Relaxed crystal structures

RbNa2Pd3P2 (R-3m), relaxed in r2SCAN:
{"group": "R-3m", "cell": {"a": 5.564, "c": 19.22}, "sites": [["Rb", "3a", 0, 0, 0], ["Na", "6c", 0, 0, 0.4163], ["Pd", "9d", 0.5, 0, 0.5], ["P", "6c", 0, 0, 0.2552]]}

Pd2PTe3 (P-3m1), relaxed in r2SCAN:
{"group": "P-3m1", "cell": {"a": 7.955, "c": 5.113}, "sites": [["Pd", "1a", 0, 0, 0], ["Pd", "3e", 0.5, 0, 0], ["Te", "6i", 0.1689, 0.8311, 0.2727], ["P", "2d", "1/3", "2/3", 0.8169]]}

PdAsP (Pbcn), relaxed in r2SCAN:
{"group": "Pbcn", "cell": {"a": 11.856, "b": 6.009, "c": 6.001}, "sites": [["Pd", "8d", 0.1273, 0.7624, 0.162], ["P", "8d", 0.0881, 0.1236, 0.2929], ["As", "8d", 0.1677, 0.3718, 0.0436]]}

Pd2AsP2Se (P21212), relaxed in r2SCAN:
{"group": "P2_12_12", "cell": {"a": 5.967, "b": 12.482, "c": 5.968}, "sites": [["Pd", "4c", 0.9042, 0.1221, 0.4938], ["Pd", "4c", 0.4078, 0.1273, 0.9649], ["P", "4c", 0.0345, 0.0857, 0.8568], ["P", "4c", 0.5421, 0.0846, 0.6091], ["As", "4c", 0.7894, 0.1684, 0.1063], ["Se", "4c", 0.2925, 0.159, 0.3649]]}

Pd3As2P4 (Pbca), relaxed in r2SCAN:
{"group": "Pbca", "cell": {"a": 17.746, "b": 5.961, "c": 5.96}, "sites": [["Pd", "4a", 0, 0, 0], ["Pd", "8c", 0.1694, 0.0122, 0.8063], ["P", "8c", 0.0178, 0.3734, 0.8735], ["P", "8c", 0.139, 0.3722, 0.9396], ["As", "8c", 0.194, 0.6204, 0.6885]]}

Pd3As4P2 (Pca21), relaxed in r2SCAN:
{"group": "Pca2_1", "cell": {"a": 6.016, "b": 17.881, "c": 6.013}, "sites": [["Pd", "4a", 0.5126, 0.0816, 0.162], ["Pd", "4a", 0.51, 0.2491, 0.3322], ["Pd", "4a", 0.0013, 0.4154, 0.342], ["P", "4a", 0.8741, 0.1074, 0.293], ["P", "4a", 0.875, 0.2241, 0.205], ["As", "4a", 0.1219, 0.055, 0.0429], ["As", "4a", 0.1193, 0.2817, 0.4493], ["As", "4a", 0.6177, 0.3802, 0.4583], ["As", "4a", 0.3819, 0.4557, 0.2234]]}

Pd2TlP2 (I4/mmm), relaxed in r2SCAN:
{"group": "I4/mmm", "cell": {"a": 4.158, "c": 12.088}, "sites": [["Tl", "2a", 0, 0, 0], ["Pd", "4d", 0, 0.5, 0.25], ["P", "4e", 0, 0, 0.3464]]}

Pd2SbAs2P (Pca21), relaxed in r2SCAN:
{"group": "Pca2_1", "cell": {"a": 6.153, "b": 24.35, "c": 6.154}, "sites": [["Pd", "4a", 0.5136, 0.059, 0.162], ["Pd", "4a", 0.5106, 0.1799, 0.3441], ["Pd", "4a", 0.994, 0.3009, 0.3488], ["Pd", "4a", 0.4911, 0.4384, 0.346], ["P", "4a", 0.8719, 0.0765, 0.2946], ["P", "4a", 0.8733, 0.1628, 0.2172], ["As", "4a", 0.1222, 0.0417, 0.0419], ["As", "4a", 0.1197, 0.2031, 0.4617], ["As", "4a", 0.6247, 0.2743, 0.4764], ["As", "4a", 0.1233, 0.4686, 0.4735], ["Sb", "4a", 0.3816, 0.3361, 0.2314], ["Sb", "4a", 0.8843, 0.404, 0.2326]]}

Pd2SbAs2P (P21), relaxed in r2SCAN:
{"group": "P2_1", "cell": {"a": 6.095, "b": 6.096, "c": 6.106, "beta": 88.1}, "sites": [["Pd", "2a", -0.0104, 0, 0.7637], ["Pd", "2a", 0.5081, 0.5007, 0.7633], ["P", "2a", 0.3902, 0.3842, 0.1359], ["As", "2a", 0.6113, 0.6091, 0.3546], ["Sb", "2a", 0.8782, 0.1147, 0.3703], ["As", "2a", 0.1259, 0.8733, 0.1206]]}

Pd2SbAs2P (P2/c), relaxed in r2SCAN:
{"group": "P2/c", "cell": {"a": 13.859, "b": 6.246, "c": 6.295, "beta": 112.34}, "sites": [["Pd", "4g", 0.1111, 0.7628, 0.2263], ["Pd", "4g", 0.3491, 0.7403, 0.2236], ["P", "4g", 0.0857, 0.1159, 0.3432], ["As", "4g", 0.1329, 0.379, 0.1196], ["As", "4g", 0.3209, 0.3901, 0.3453], ["Sb", "4g", 0.3905, 0.1167, 0.1248]]}
